Relaxed surfaces of ZrAl (Cmcm)

Miller indices refer to the conventional cell with roughly a = 3.4 Å, b = 10.9 Å, c = 4.3 Å. A slab's termination, or an adsorbate's site, needn't be the most stable one. Unless it was free, the lattice is the bulk crystal's, which may come from another functional.

A (010) slab (4 Al and 4 Zr atoms), relaxed in RPBE:
8
Lattice="3.3878 0 0 0 4.3182 0 0 0 24.0188" pbc="T T F"
Zr 0 1.08 7.683
Al 1.694 3.239 8.461
Al 1.694 1.08 10.074
Zr 0 3.239 11.006
Zr 1.694 1.08 13.013
Al 0 3.239 13.944
Al 0 1.08 15.558
Zr 1.694 3.239 16.335

A (010) slab with CO added as an adsorbate (8 Al, 1 C, 1 O and 8 Zr atoms), relaxed in RPBE with the first 10 atoms held:
18
Lattice="3.3878 4.3182 0 -3.3878 4.3182 0 0 0 24.0188" pbc="T T F"
Zr 0 1.08 6.433
Zr 0 5.398 6.433
Al -1.694 3.239 7.211
Al 1.694 3.239 7.211
Al -1.694 5.398 8.824
Al 1.694 5.398 8.824
Zr 0 3.239 9.756
Zr 0 7.557 9.756
Zr -1.694 5.398 11.763
Zr 1.694 5.398 11.763
Al -0.042 7.544 12.747
Al 0.028 3.279 12.792
Al 0.303 1.056 14.167
Al -0.277 5.491 14.381
Zr -1.618 2.955 15.21
Zr 1.756 3.853 15.51
C -0.457 1.205 16.176
O 0.107 2.39 16.578

A (010) slab with CO added as an adsorbate (8 Al, 1 C, 1 O and 8 Zr atoms), relaxed in RPBE with the first 10 atoms held:
18
Lattice="3.3878 4.3182 0 -3.3878 4.3182 0 0 0 24.0188" pbc="T T F"
Zr 0 1.08 6.433
Zr 0 5.398 6.433
Al -1.694 3.239 7.211
Al 1.694 3.239 7.211
Al -1.694 5.398 8.824
Al 1.694 5.398 8.824
Zr 0 3.239 9.756
Zr 0 7.557 9.756
Zr -1.694 5.398 11.763
Zr 1.694 5.398 11.763
Al -0.002 3.248 12.742
Al 0.012 7.569 12.713
Al 0.188 1.069 14.314
Al -0.177 5.473 14.328
Zr 1.595 3.493 15.227
Zr -1.586 3.08 15.265
C 0.059 3.822 16.684
O -1.007 3.746 17.327

A (010) slab (8 Al and 8 Zr atoms), relaxed in RPBE with the first 10 atoms held:
16
Lattice="3.3878 4.3182 0 -3.3878 4.3182 0 0 0 24.0188" pbc="T T F"
Zr 0 1.08 6.433
Zr 0 5.398 6.433
Al -1.694 3.239 7.211
Al 1.694 3.239 7.211
Al -1.694 5.398 8.824
Al 1.694 5.398 8.824
Zr 0 3.239 9.756
Zr 0 7.557 9.756
Zr -1.694 5.398 11.763
Zr 1.694 5.398 11.763
Al -0.001 3.239 12.698
Al 0 7.557 12.698
Al -0.008 1.079 14.312
Al 0.006 5.398 14.313
Zr -1.695 3.245 15.092
Zr 1.693 3.232 15.091
